Relaxed structures from a DFT study of the Σ11 (995)/(-3 -3 13)[1-10] asymmetric tilt grain boundary in fcc Rh

They can include metastable forms and reference structures, such as a clean host or a free molecule. Learned potentials proposed many of the starting structures, and made any amorphous part.

One form of the boundary (Rh106), relaxed in r2SCAN:
106
Lattice="2.6874 0 0 -1.3437 18.3751 0.0028 1.3437 -0.542 29.8803" pbc="T T T"
Rh 0.672 9.188 0
Rh 0.672 1.118 0.308
Rh -0.672 11.448 0.495
Rh 2.016 3.374 0.901
Rh 0.672 13.713 1.03
Rh 0.672 5.636 1.453
Rh -0.672 15.977 1.605
Rh 2.016 7.91 1.98
Rh 0.672 18.225 2.24
Rh 0.672 10.17 2.484
Rh 0.672 2.112 2.852
Rh -0.672 12.423 2.972
Rh 2.016 4.362 3.423
Rh 0.672 14.703 3.51
Rh 0.672 6.634 3.927
Rh -0.672 16.932 4.149
Rh 2.016 8.908 4.468
Rh 2.016 0.821 4.77
Rh 0.672 11.163 4.986
Rh -0.672 13.41 5.349
Rh 0.672 3.07 5.395
Rh 2.016 5.378 5.897
Rh 0.672 15.612 6.09
Rh 0.672 7.655 6.412
Rh -0.672 17.905 6.634
Rh 2.016 10.001 6.977
Rh 2.016 1.775 7.439
Rh 2.016 13.316 7.72
Rh 0.672 4.129 7.825
Rh 2.016 6.314 8.434
Rh -0.672 15.92 8.361
Rh 0.672 8.539 8.821
Rh 0.672 11.435 8.87
Rh 0.672 0.105 9.122
Rh 0.672 2.645 9.84
Rh 0.672 14.136 9.796
Rh 0.672 5.319 10.513
Rh 2.016 9.852 10.532
Rh 0.672 16.672 10.548
Rh 2.016 12.321 11.178
Rh 2.016 0.849 11.287
Rh 0.672 7.83 11.505
Rh 2.016 3.444 11.981
Rh 2.016 14.849 11.996
Rh 0.672 10.517 12.663
Rh 2.016 5.977 12.792
Rh -0.672 17.403 12.755
Rh 0.672 13.03 13.419
Rh 0.672 1.591 13.473
Rh 2.016 8.566 13.816
Rh 0.672 4.119 14.232
Rh 0.672 15.558 14.194
Rh 2.016 -0.269 14.94
Rh 2.016 11.193 14.856
Rh 0.672 6.645 15.025
Rh 2.016 13.719 15.649
Rh 2.016 2.28 15.686
Rh 0.672 9.272 16.065
Rh 2.016 16.246 16.407
Rh 2.016 4.808 16.462
Rh 3.359 0.435 17.125
Rh 0.672 11.861 17.089
Rh 2.016 7.321 17.218
Rh 0.672 2.989 17.884
Rh 0.672 14.394 17.9
Rh 2.016 10.007 18.376
Rh 0.672 16.988 18.594
Rh 0.672 5.517 18.702
Rh 2.016 1.166 19.333
Rh 0.672 7.986 19.348
Rh 2.016 12.518 19.367
Rh 2.016 15.192 20.04
Rh 2.016 3.702 20.084
Rh 2.016 17.733 20.759
Rh 2.016 6.403 21.01
Rh 2.016 9.298 21.06
Rh 0.672 11.523 21.447
Rh 3.359 1.917 21.519
Rh 2.016 13.709 22.056
Rh 0.672 4.521 22.16
Rh 0.672 16.062 22.442
Rh 0.672 7.836 22.903
Rh 3.359 -0.067 23.246
Rh 2.016 10.182 23.469
Rh 2.016 2.225 23.79
Rh 0.672 12.46 23.983
Rh 3.359 4.427 24.531
Rh 2.016 14.768 24.486
Rh 2.016 6.675 24.895
Rh 0.672 17.017 25.11
Rh 0.672 8.93 25.413
Rh 3.359 0.906 25.731
Rh 2.016 11.203 25.954
Rh 2.016 3.135 26.371
Rh 0.672 13.476 26.458
Rh 3.359 5.415 26.909
Rh 2.016 15.725 27.029
Rh 2.016 7.668 27.396
Rh 2.016 -0.388 27.64
Rh 0.672 9.928 27.9
Rh 3.359 1.86 28.275
Rh 2.016 12.202 28.427
Rh 2.016 4.124 28.851
Rh 0.672 14.463 28.98
Rh 3.359 6.389 29.385
Rh 2.016 16.72 29.573

One form of the boundary (Rh106), relaxed in r2SCAN:
106
Lattice="2.6874 0 0 -1.3437 18.3751 -0.0199 0 -8.6836 29.901" pbc="T T T"
Rh -0.672 9.188 0
Rh 2.016 1.122 0.274
Rh 0.672 11.472 0.547
Rh 0.672 3.373 0.841
Rh -0.672 13.722 1.112
Rh 2.016 5.619 1.4
Rh 0.672 15.983 1.694
Rh 0.672 7.882 1.909
Rh 0.672 -0.147 2.254
Rh -0.672 10.19 2.444
Rh 2.016 2.108 2.785
Rh 0.672 12.433 3.057
Rh 0.672 4.366 3.369
Rh -0.672 14.7 3.634
Rh 2.016 6.627 3.906
Rh 0.672 16.943 4.234
Rh 0.672 8.884 4.264
Rh 0.672 0.856 4.752
Rh -0.672 11.107 5.009
Rh 2.016 3.113 5.305
Rh 0.672 13.43 5.518
Rh 0.672 5.444 5.887
Rh -0.672 15.657 6.298
Rh 0.672 8.918 6.629
Rh 2.016 -0.398 6.661
Rh 0.672 1.762 7.333
Rh 0.672 11.511 7.277
Rh 2.016 3.985 7.724
Rh -0.672 6.988 7.689
Rh 0.672 14.064 8.015
Rh -0.672 9.722 8.699
Rh 2.016 -1.761 8.755
Rh 0.672 5.407 9.359
Rh 2.016 0.898 9.457
Rh -0.672 12.256 9.453
Rh 0.672 7.875 10.029
Rh -0.672 14.807 10.188
Rh 2.016 3.407 10.407
Rh 0.672 -0.974 10.902
Rh 0.672 10.42 10.892
Rh -0.672 6.058 11.498
Rh 0.672 1.564 11.737
Rh 0.672 12.985 11.654
Rh -0.672 8.583 12.271
Rh 2.016 -2.833 12.385
Rh 0.672 4.123 12.699
Rh -0.672 11.129 13.075
Rh 2.016 -0.303 13.165
Rh 0.672 6.733 13.683
Rh -0.672 13.676 13.846
Rh 2.016 2.236 13.989
Rh 0.672 9.272 14.491
Rh 0.672 -2.154 14.606
Rh 2.016 4.83 14.946
Rh 0.672 11.813 15.286
Rh 0.672 0.387 15.401
Rh -0.672 7.423 15.902
Rh 2.016 -4.017 16.046
Rh 0.672 2.926 16.209
Rh -0.672 9.962 16.726
Rh 2.016 -1.469 16.817
Rh 0.672 5.537 17.193
Rh -0.672 12.492 17.507
Rh 2.016 1.076 17.62
Rh 0.672 -3.326 18.238
Rh 0.672 8.095 18.155
Rh 2.016 3.602 18.394
Rh 0.672 -0.761 19
Rh 0.672 10.633 18.99
Rh -0.672 6.252 19.484
Rh 2.016 -5.148 19.703
Rh 0.672 1.784 19.862
Rh 2.016 -2.597 20.439
Rh -0.672 8.762 20.435
Rh 0.672 4.252 20.533
Rh -0.672 11.42 21.137
Rh 2.016 -0.063 21.193
Rh 0.672 -4.405 21.877
Rh 2.016 2.671 22.203
Rh -0.672 5.674 22.168
Rh 0.672 -1.852 22.614
Rh 0.672 7.897 22.559
Rh -0.672 10.057 23.23
Rh 0.672 0.742 23.262
Rh 2.016 -5.998 23.593
Rh 0.672 4.216 24.005
Rh 0.672 -3.77 24.373
Rh -0.672 6.546 24.587
Rh 2.016 -1.448 24.882
Rh 0.672 8.803 25.14
Rh 0.672 0.775 25.628
Rh 0.672 -7.283 25.658
Rh -0.672 3.032 25.986
Rh 2.016 -5.041 26.258
Rh 0.672 5.293 26.522
Rh 0.672 -2.774 26.835
Rh -0.672 7.551 27.107
Rh 2.016 -0.531 27.448
Rh 0.672 9.806 27.638
Rh 0.672 1.777 27.983
Rh 0.672 -6.324 28.197
Rh -0.672 4.04 28.491
Rh 2.016 -4.063 28.78
Rh 0.672 6.286 29.05
Rh 0.672 -1.813 29.345
Rh -0.672 8.537 29.618

One form of the boundary (Rh107), relaxed in r2SCAN:
107
Lattice="2.6874 0 0 -1.3437 18.3751 0.0022 0 -6.8234 30.1779" pbc="T T T"
Rh -0.672 9.188 0
Rh 2.016 1.117 0.301
Rh 0.672 11.454 0.486
Rh 0.672 3.356 0.881
Rh -0.672 13.73 1.038
Rh 2.016 5.632 1.444
Rh 0.672 15.981 1.651
Rh 0.672 7.905 1.976
Rh 0.672 -0.143 2.262
Rh -0.672 10.165 2.451
Rh 2.016 2.098 2.845
Rh 0.672 12.455 2.952
Rh 0.672 4.364 3.373
Rh -0.672 14.687 3.575
Rh 2.016 6.636 3.942
Rh 0.672 16.945 4.186
Rh 0.672 8.902 4.47
Rh 0.672 0.807 4.812
Rh -0.672 11.17 4.798
Rh 2.016 3.103 5.331
Rh 0.672 13.377 5.53
Rh 0.672 5.368 5.875
Rh -0.672 15.672 6.064
Rh 2.016 7.704 6.446
Rh 2.016 -0.477 6.864
Rh 0.672 1.846 7.236
Rh -0.672 11.127 7.165
Rh -0.672 13.726 7.807
Rh 2.016 4.007 7.905
Rh 0.672 6.232 8.288
Rh 0.672 9.217 8.262
Rh -0.672 16.286 8.561
Rh 0.672 11.938 9.234
Rh 0.672 0.47 9.312
Rh -0.672 7.631 9.927
Rh 0.672 3.151 10.035
Rh 0.672 14.473 9.991
Rh -0.672 10.097 10.584
Rh 2.016 -1.344 10.73
Rh 0.672 5.648 11.007
Rh -0.672 12.636 11.428
Rh 2.016 1.263 11.454
Rh 0.672 8.276 12.064
Rh -0.672 15.206 12.191
Rh 2.016 3.807 12.335
Rh 0.672 10.799 12.819
Rh 0.672 -0.603 12.925
Rh -0.672 6.358 13.3
Rh 0.672 13.342 13.611
Rh 0.672 1.932 13.709
Rh -0.672 8.946 14.249
Rh 2.016 -2.472 14.374
Rh 0.672 4.493 14.623
Rh -0.672 11.478 15.034
Rh 2.016 0.077 15.145
Rh 0.672 7.063 15.556
Rh -0.672 14.027 15.805
Rh 2.016 2.61 15.93
Rh 0.672 9.623 16.47
Rh 0.672 -1.787 16.568
Rh 2.016 5.197 16.879
Rh 0.672 12.159 17.254
Rh 0.672 0.757 17.36
Rh -0.672 7.748 17.844
Rh 2.016 -3.65 17.988
Rh 0.672 3.279 18.114
Rh -0.672 10.292 18.725
Rh 2.016 -1.08 18.751
Rh 0.672 5.907 19.172
Rh -0.672 12.9 19.449
Rh 2.016 1.458 19.594
Rh 0.672 8.405 20.144
Rh 0.672 -2.918 20.188
Rh 2.016 3.924 20.251
Rh 0.672 -0.382 20.945
Rh 0.672 11.086 20.867
Rh 2.016 -4.731 21.618
Rh 0.672 2.338 21.917
Rh 0.672 5.323 21.891
Rh -0.672 7.548 22.274
Rh 2.016 -2.17 22.372
Rh 0.672 9.709 22.943
Rh 2.016 0.428 23.013
Rh -0.672 12.032 23.314
Rh -0.672 3.851 23.733
Rh 2.016 -4.117 24.115
Rh 0.672 6.187 24.304
Rh 0.672 -1.822 24.649
Rh -0.672 8.452 24.847
Rh 2.016 0.386 25.381
Rh 0.672 10.748 25.367
Rh 0.672 2.653 25.709
Rh 0.672 -5.389 25.993
Rh -0.672 4.919 26.237
Rh 2.016 -3.132 26.604
Rh 0.672 7.191 26.806
Rh 0.672 -0.9 27.226
Rh -0.672 9.458 27.334
Rh 2.016 1.39 27.728
Rh 0.672 11.698 27.917
Rh 0.672 3.651 28.203
Rh 0.672 -4.426 28.528
Rh -0.672 5.923 28.734
Rh 2.016 -2.175 29.141
Rh 0.672 8.2 29.298
Rh 0.672 0.101 29.693
Rh -0.672 10.438 29.878

One form of the boundary (Rh106), relaxed in r2SCAN:
106
Lattice="2.6874 0 0 -1.3437 18.3751 -0.0002 1.3437 5.1565 29.8824" pbc="T T T"
Rh -0.672 9.188 0
Rh 2.016 1.124 0.233
Rh 0.672 11.441 0.636
Rh 0.672 3.392 0.722
Rh -0.672 13.705 1.241
Rh 2.016 5.662 1.264
Rh 0.672 15.961 1.757
Rh 0.672 7.902 1.896
Rh -0.672 18.209 2.267
Rh 2.016 10.153 2.527
Rh 2.016 2.091 2.693
Rh 0.672 4.393 3.168
Rh 0.672 12.41 3.169
Rh 2.016 6.637 3.795
Rh -0.672 14.666 3.763
Rh 0.672 16.916 4.272
Rh 0.672 8.882 4.429
Rh 0.672 0.848 4.764
Rh 2.016 3.159 5.024
Rh 2.016 11.114 5.073
Rh 0.672 5.299 5.689
Rh 0.672 13.382 5.725
Rh 2.016 7.519 6.282
Rh -0.672 15.609 6.368
Rh 0.672 17.883 6.669
Rh 0.672 9.805 6.993
Rh 2.016 2.315 7.242
Rh 2.016 12.032 7.604
Rh 2.016 5.151 7.943
Rh 0.672 14.261 8.405
Rh 0.672 7.578 8.492
Rh -0.672 18.912 8.584
Rh 0.672 3.193 9.268
Rh 2.016 9.863 9.338
Rh 0.672 16.758 9.279
Rh 2.016 12.492 10.119
Rh 0.672 5.665 10.19
Rh 0.672 19.69 10.658
Rh 2.016 15.037 10.789
Rh 0.672 8.158 10.963
Rh 2.016 3.82 11.509
Rh 0.672 10.7 11.565
Rh 2.016 17.601 11.599
Rh 0.672 13.241 12.316
Rh 2.016 6.351 12.375
Rh -0.672 20.317 12.8
Rh 2.016 8.9 13.123
Rh 0.672 15.779 13.052
Rh 0.672 4.51 13.75
Rh 2.016 11.413 13.825
Rh 0.672 18.313 13.882
Rh 2.016 13.942 14.539
Rh 0.672 7.054 14.586
Rh 2.016 2.578 14.941
Rh 0.672 9.589 15.343
Rh 2.016 16.478 15.297
Rh 2.016 5.218 16.001
Rh 0.672 12.118 16.058
Rh 2.016 19.021 16.133
Rh 2.016 7.752 16.831
Rh 0.672 14.632 16.759
Rh 3.359 3.214 17.083
Rh 0.672 17.18 17.508
Rh 2.016 10.29 17.567
Rh 0.672 5.93 18.283
Rh 2.016 12.831 18.317
Rh 0.672 19.711 18.374
Rh 2.016 15.373 18.92
Rh 0.672 8.495 19.093
Rh 2.016 3.841 19.224
Rh 2.016 17.866 19.693
Rh 0.672 11.039 19.763
Rh 0.672 13.668 20.545
Rh 2.016 6.773 20.603
Rh 2.016 20.338 20.614
Rh 3.359 4.619 21.298
Rh 2.016 15.954 21.39
Rh 2.016 9.27 21.478
Rh 0.672 18.38 21.94
Rh 0.672 11.499 22.279
Rh 0.672 21.216 22.64
Rh 2.016 13.726 22.89
Rh 2.016 5.648 23.214
Rh 3.359 7.922 23.515
Rh 0.672 16.012 23.6
Rh 2.016 10.149 24.158
Rh 2.016 18.232 24.194
Rh 0.672 12.417 24.809
Rh 0.672 20.372 24.859
Rh 2.016 22.683 25.119
Rh 2.016 14.649 25.454
Rh 2.016 6.615 25.611
Rh 3.359 8.865 26.119
Rh 0.672 16.894 26.087
Rh 2.016 11.121 26.714
Rh 2.016 19.138 26.715
Rh 0.672 21.44 27.189
Rh 0.672 13.378 27.355
Rh 3.359 5.322 27.616
Rh 2.016 15.629 27.987
Rh 2.016 7.57 28.126
Rh 3.359 9.826 28.641
Rh 0.672 17.869 28.619
Rh 2.016 12.09 29.247
Rh 2.016 20.14 29.161
Rh 0.672 22.407 29.65

One form of the boundary (Rh106), relaxed in r2SCAN:
106
Lattice="2.6874 0 0 -1.3437 18.3751 -0.0017 0 8.0703 29.9526" pbc="T T T"
Rh 0.672 9.188 0
Rh 0.672 1.116 0.318
Rh -0.672 11.444 0.543
Rh 2.016 3.401 0.905
Rh 0.672 13.69 1.032
Rh 0.672 5.671 1.456
Rh -0.672 15.971 1.582
Rh 2.016 7.919 1.946
Rh 0.672 18.187 2.248
Rh 0.672 10.177 2.523
Rh 0.672 2.094 2.801
Rh -0.672 12.435 3.052
Rh 2.016 4.379 3.387
Rh 0.672 14.675 3.416
Rh 0.672 6.667 3.937
Rh -0.672 16.885 4.235
Rh 2.016 8.925 4.469
Rh 0.672 19.235 4.705
Rh 0.672 11.274 5.055
Rh 0.672 3.067 5.326
Rh 0.672 14.882 5.798
Rh 2.016 5.356 5.863
Rh 0.672 7.567 6.486
Rh 0.672 17.465 6.522
Rh -0.672 12.897 6.807
Rh 2.016 9.784 6.878
Rh 0.672 20.137 7.253
Rh 0.672 4.194 7.777
Rh -0.672 15.632 7.888
Rh 0.672 11.261 8.453
Rh 2.016 6.556 8.602
Rh -0.672 18.19 8.66
Rh 0.672 13.734 9.159
Rh 2.016 9.194 9.521
Rh -0.672 20.665 9.511
Rh 0.672 16.304 10.081
Rh 0.672 4.841 10.251
Rh 2.016 11.881 10.601
Rh 0.672 7.389 10.914
Rh 0.672 18.833 10.897
Rh -0.672 14.427 11.407
Rh 0.672 21.379 11.674
Rh 0.672 9.937 11.809
Rh -0.672 16.977 12.292
Rh 2.016 5.555 12.423
Rh 0.672 12.554 12.778
Rh -0.672 19.52 13.109
Rh 2.016 8.087 13.194
Rh 0.672 15.107 13.65
Rh -0.672 22.065 13.874
Rh 2.016 10.642 14.056
Rh 0.672 17.658 14.519
Rh 0.672 6.235 14.637
Rh -0.672 13.221 14.977
Rh 0.672 20.208 15.316
Rh 0.672 8.784 15.434
Rh -0.672 15.801 15.897
Rh 2.016 4.377 16.079
Rh 0.672 11.336 16.304
Rh 2.016 6.923 16.845
Rh -0.672 18.356 16.759
Rh 0.672 13.889 17.175
Rh -0.672 20.887 17.53
Rh 2.016 9.465 17.661
Rh 0.672 16.505 18.144
Rh 0.672 5.063 18.28
Rh 2.016 12.015 18.547
Rh 0.672 19.054 19.039
Rh 0.672 7.609 19.056
Rh -0.672 14.562 19.352
Rh 0.672 21.601 19.702
Rh 0.672 10.139 19.872
Rh 2.016 5.777 20.443
Rh -0.672 17.249 20.432
Rh 0.672 12.709 20.795
Rh 2.016 8.253 21.293
Rh -0.672 19.887 21.352
Rh 0.672 15.182 21.501
Rh 2.016 10.81 22.065
Rh 0.672 22.249 22.176
Rh 0.672 6.306 22.7
Rh 2.016 13.545 23.146
Rh -0.672 16.659 23.076
Rh 0.672 8.978 23.431
Rh 0.672 18.875 23.467
Rh -0.672 21.087 24.09
Rh 0.672 11.56 24.155
Rh 0.672 23.376 24.627
Rh 0.672 15.169 24.898
Rh 0.672 7.208 25.248
Rh -0.672 17.518 25.484
Rh 2.016 9.557 25.719
Rh 0.672 19.775 26.016
Rh 0.672 11.768 26.537
Rh -0.672 22.063 26.567
Rh 2.016 14.008 26.902
Rh 0.672 24.348 27.153
Rh 0.672 16.265 27.43
Rh 0.672 8.256 27.705
Rh -0.672 18.524 28.008
Rh 2.016 10.471 28.371
Rh 0.672 20.772 28.497
Rh 0.672 12.752 28.921
Rh -0.672 23.042 29.048
Rh 2.016 14.999 29.411
Rh 0.672 25.327 29.635
